Relaxed structures: P63/mcm Zr5Al3C(0001) on P63/mmc Ru(0001)

1 cell of Zr5Al3C(0001) on 9 of Ru(0001), with [2-1-10] along [11-20]; the film is strained by −2.4% and −2.4% in the plane and +3.3% along its normal. The learned potential PET-MAD placed the film on the substrate, for up to three pairs of terminations. DFT then relaxed up to 6 Å on each side of the interface, with the rest of the substrate held and the rest of the film rigid, and the same atoms of each slab alone.

The interface (15 Al, 5 C, 54 Ru and 25 Zr atoms), relaxed in r2SCAN+rVV10:
99
Lattice="8.0975 0 0 -4.0488 7.0126 0 0 0 40.32" pbc="T T F"
Ru 0.001 1.557 7.434
Ru 2.7 1.557 7.434
Ru 5.399 1.557 7.434
Ru -1.349 3.895 7.434
Ru 1.35 3.895 7.434
Ru 4.05 3.895 7.434
Ru -2.698 6.232 7.434
Ru 0.001 6.232 7.434
Ru 2.7 6.232 7.434
Ru 1.35 0.779 9.486
Ru 4.049 0.779 9.486
Ru 6.748 0.779 9.486
Ru 0 3.117 9.486
Ru 2.699 3.117 9.486
Ru 5.399 3.117 9.486
Ru -1.349 5.455 9.486
Ru 1.35 5.455 9.486
Ru 4.049 5.455 9.486
Ru -0.001 1.557 11.638
Ru 2.699 1.557 11.638
Ru 5.398 1.557 11.638
Ru -1.35 3.895 11.638
Ru 1.349 3.895 11.638
Ru 4.048 3.895 11.638
Ru -2.7 6.232 11.638
Ru -0.001 6.232 11.638
Ru 2.699 6.232 11.638
Ru 1.375 0.756 13.796
Ru 4.078 0.761 13.796
Ru 6.772 0.767 13.793
Ru 0.036 3.102 13.797
Ru 2.729 3.093 13.796
Ru 5.434 3.106 13.794
Ru -1.319 5.442 13.797
Ru 1.374 5.437 13.798
Ru 4.072 5.445 13.789
Ru 2.709 1.518 15.908
Ru 0.013 1.55 15.889
Ru 5.399 1.565 15.903
Ru -1.306 3.903 15.907
Ru 1.384 3.894 15.907
Ru 4.067 3.893 15.877
Ru -2.689 6.209 15.909
Ru 0.015 6.226 15.883
Ru 2.688 6.245 15.907
Ru 1.283 0.736 17.977
Ru 4.071 0.743 18.044
Ru 6.755 0.864 17.974
Ru 2.807 3.036 17.974
Ru 0.104 3.055 17.978
Ru 5.432 3.204 17.967
Ru 3.951 5.427 17.971
Ru -1.307 5.471 18.045
Ru 1.316 5.464 18.044
Al -0.891 3.905 20.038
Al 2.472 1.126 20.06
Al 2.424 6.637 20.052
Zr 4.952 2.247 20.331
Zr 2.138 3.917 20.315
Zr -3.096 5.514 20.321
Zr -0.02 1.562 21.16
Zr -0.014 6.22 21.214
C 4.024 3.893 21.53
Al 5.684 1.026 22.876
Al 0.718 3.88 22.874
Al -2.416 6.765 22.854
Zr 3.097 2.288 22.98
Zr -2.218 3.889 22.979
Zr 3.101 5.494 22.98
Zr -0.019 1.546 24.316
Zr -0.027 6.228 24.318
C 4.028 3.894 24.362
Al 2.38 1.051 25.793
Zr 4.932 2.308 25.792
Al -0.792 3.878 25.792
Zr 2.203 3.892 25.795
Zr 4.944 5.459 25.797
Al 2.394 6.729 25.795
Zr -0.023 1.55 27.247
C 4.026 3.886 27.244
Zr -0.023 6.224 27.239
Al 5.665 1.047 28.662
Zr 3.105 2.288 28.666
Zr -2.224 3.886 28.666
Al 0.752 3.89 28.66
Zr 3.106 5.483 28.666
Al -2.435 6.722 28.657
Zr -0.014 1.554 30.122
C 4.026 3.884 30.131
Zr -0.03 6.224 30.119
Zr 4.995 2.212 31.403
Zr 2.102 3.888 31.411
Zr -3.107 5.553 31.408
Al 2.382 6.734 31.445
Al 2.38 1.036 31.482
Al -0.78 3.888 31.473
C 4.03 3.879 32.259
Zr -0.037 1.544 32.904
Zr -0.009 6.229 32.906

The strained slab of P63/mcm Zr5Al3C(0001) alone (15 Al, 5 C and 25 Zr atoms), relaxed in r2SCAN+rVV10:
45
Lattice="8.0975 0 0 -4.0488 7.0126 0 0 0 25.92" pbc="T T F"
Al 2.424 1.086 6.534
Al -0.782 3.883 6.533
Al 2.397 6.725 6.54
Zr 4.981 2.291 6.759
Zr 2.185 3.905 6.761
Zr -3.107 5.534 6.754
Zr 0.005 1.547 7.829
Zr -0.02 6.23 7.828
C 4.047 3.901 7.919
Al 5.687 1.054 9.341
Al 0.763 3.898 9.348
Al -2.405 6.747 9.351
Zr 3.123 2.3 9.472
Zr -2.199 3.903 9.463
Zr 3.126 5.506 9.464
Zr -0.006 1.563 10.821
C 4.051 3.908 10.832
Zr 0.004 6.24 10.827
Al 2.398 1.06 12.296
Zr 4.951 2.316 12.294
Al -0.773 3.886 12.294
Zr 2.222 3.901 12.298
Zr -3.135 5.468 12.3
Al 2.413 6.737 12.297
Zr -0.004 1.558 13.75
C 4.045 3.895 13.747
Zr -0.004 6.233 13.742
Al 5.684 1.055 15.164
Zr 3.124 2.296 15.168
Zr -2.205 3.894 15.169
Al 0.771 3.898 15.162
Zr 3.125 5.492 15.168
Al -2.417 6.731 15.159
Zr 0.005 1.563 16.624
C 4.045 3.893 16.634
Zr -0.011 6.233 16.621
Zr 5.014 2.221 17.906
Zr 2.12 3.897 17.914
Zr -3.088 5.561 17.911
Al 2.401 6.743 17.948
Al 2.399 1.045 17.985
Al -0.761 3.897 17.976
C 4.049 3.887 18.761
Zr -0.018 1.552 19.407
Zr 0.01 6.237 19.408

The interface (15 Al, 5 C, 54 Ru and 25 Zr atoms), relaxed in r2SCAN+rVV10:
99
Lattice="8.0975 0 0 -4.0488 7.0126 0 0 0 38.4" pbc="T T F"
Ru 0.001 1.557 6.587
Ru 2.7 1.557 6.587
Ru 5.399 1.557 6.587
Ru -1.349 3.895 6.587
Ru 1.35 3.895 6.587
Ru 4.05 3.895 6.587
Ru -2.698 6.232 6.587
Ru 0.001 6.232 6.587
Ru 2.7 6.232 6.587
Ru 1.35 0.779 8.639
Ru 4.049 0.779 8.639
Ru 6.748 0.779 8.639
Ru 0 3.117 8.639
Ru 2.699 3.117 8.639
Ru 5.399 3.117 8.639
Ru -1.349 5.455 8.639
Ru 1.35 5.455 8.639
Ru 4.049 5.455 8.639
Ru -0.001 1.557 10.791
Ru 2.699 1.557 10.791
Ru 5.398 1.557 10.791
Ru -1.35 3.895 10.791
Ru 1.349 3.895 10.791
Ru 4.048 3.895 10.791
Ru -2.7 6.232 10.791
Ru -0.001 6.232 10.791
Ru 2.699 6.232 10.791
Ru 1.368 0.762 12.923
Ru 4.062 0.771 12.944
Ru 6.765 0.761 12.932
Ru 0.023 3.096 12.924
Ru 2.714 3.095 12.94
Ru 5.421 3.093 12.941
Ru -1.329 5.447 12.941
Ru 1.371 5.451 12.944
Ru 4.07 5.451 12.958
Ru 0 1.534 15.035
Ru 2.706 1.531 15.05
Ru -1.357 3.907 15.009
Ru 1.367 3.94 15.015
Ru 5.377 1.533 15.069
Ru 4.051 3.88 15.06
Ru -2.66 6.218 15.067
Ru 0.012 6.236 15.054
Ru 2.691 6.203 15.06
Ru 0.013 3.222 17.02
Ru 6.716 0.73 17.137
Ru 1.364 0.751 17.136
Ru 2.59 3.078 17.079
Ru 5.492 3.061 17.125
Ru 4.1 5.478 17.141
Ru -1.357 5.444 17.26
Ru 3.996 0.834 17.351
Ru 1.397 5.489 17.528
C -0.144 6.269 18.643
Zr 3.963 3.659 19.027
Zr -0.075 1.932 19.05
Al 3.158 6.302 19.467
Zr -1.969 6.321 20.111
Zr 4.865 0.801 20.178
Zr 0.751 4.731 20.245
Al 2.251 2.159 20.719
Al -1.835 3.413 20.698
Zr -0.226 1.243 21.647
Zr 3.801 4.347 21.641
C -0.187 6.295 21.659
Al 5.476 2.169 23.02
Al 1.427 3.393 23.043
Zr 2.956 0.825 23.167
Zr -1.097 4.727 23.165
Zr 1.621 6.284 23.154
Al -3.428 6.287 23.387
Zr -0.205 1.609 24.592
Zr 3.843 3.944 24.584
C -0.206 6.283 24.589
Zr 4.761 0.843 26.043
Al 2.211 2.112 26.04
Al -1.852 3.447 26.038
Zr 0.7 4.704 26.037
Zr -2.029 6.289 26.041
Al 3.074 6.274 26.037
Zr -0.203 1.608 27.515
Zr 3.843 3.945 27.522
C -0.203 6.283 27.489
Zr 2.932 0.856 28.887
Zr -1.118 4.699 28.887
Zr 1.627 6.282 28.89
Al 5.504 2.14 29.052
Al 1.45 3.41 29.054
Al -3.517 6.285 29.054
C -0.204 6.283 30.401
Zr -0.204 1.606 30.582
Zr 3.846 3.944 30.576
Zr 4.774 0.88 31.624
Zr 0.725 4.681 31.623
Zr -2.06 6.287 31.624
Al 2.22 2.084 31.824
Al -1.827 3.473 31.816
Al 3.045 6.281 31.824

The strained slab of P63/mcm Zr5Al3C(0001) alone (15 Al, 5 C and 25 Zr atoms), relaxed in r2SCAN+rVV10:
45
Lattice="8.0975 0 0 -4.0488 7.0126 0 0 0 25.92" pbc="T T F"
Zr -0.167 1.821 6.417
Zr 3.762 3.74 6.401
Al 2.981 6.294 7.286
C -0.251 6.28 7.717
Al -1.889 3.454 7.916
Zr 4.819 1.05 8.033
Al 2.167 2.104 8.039
Zr 0.791 4.505 7.994
Zr -2.302 6.287 8.039
Zr -0.3 1.356 9.221
Zr 3.78 4.19 9.213
C -0.262 6.268 9.213
Al 5.432 2.144 10.709
Al 1.391 3.372 10.687
Zr 2.877 0.846 10.794
Zr -1.17 4.674 10.779
Zr 1.561 6.264 10.774
Al -3.486 6.265 10.917
Zr -0.261 1.593 12.184
Zr 3.787 3.928 12.175
C -0.261 6.267 12.18
Zr 4.706 0.827 13.634
Al 2.156 2.096 13.631
Al -1.908 3.432 13.63
Zr 0.645 4.688 13.628
Zr -2.084 6.273 13.632
Al 3.018 6.258 13.628
Zr -0.259 1.592 15.106
Zr 3.787 3.929 15.114
C -0.258 6.267 15.081
Zr 2.876 0.84 16.479
Zr -1.174 4.683 16.478
Zr 1.572 6.266 16.481
Al 5.448 2.124 16.644
Al 1.395 3.394 16.646
Al -3.573 6.269 16.645
C -0.26 6.267 17.992
Zr -0.26 1.591 18.174
Zr 3.79 3.928 18.168
Zr 4.719 0.864 19.215
Zr 0.669 4.666 19.214
Zr -2.116 6.271 19.215
Al 2.165 2.068 19.416
Al -1.882 3.457 19.407
Al 2.989 6.265 19.416
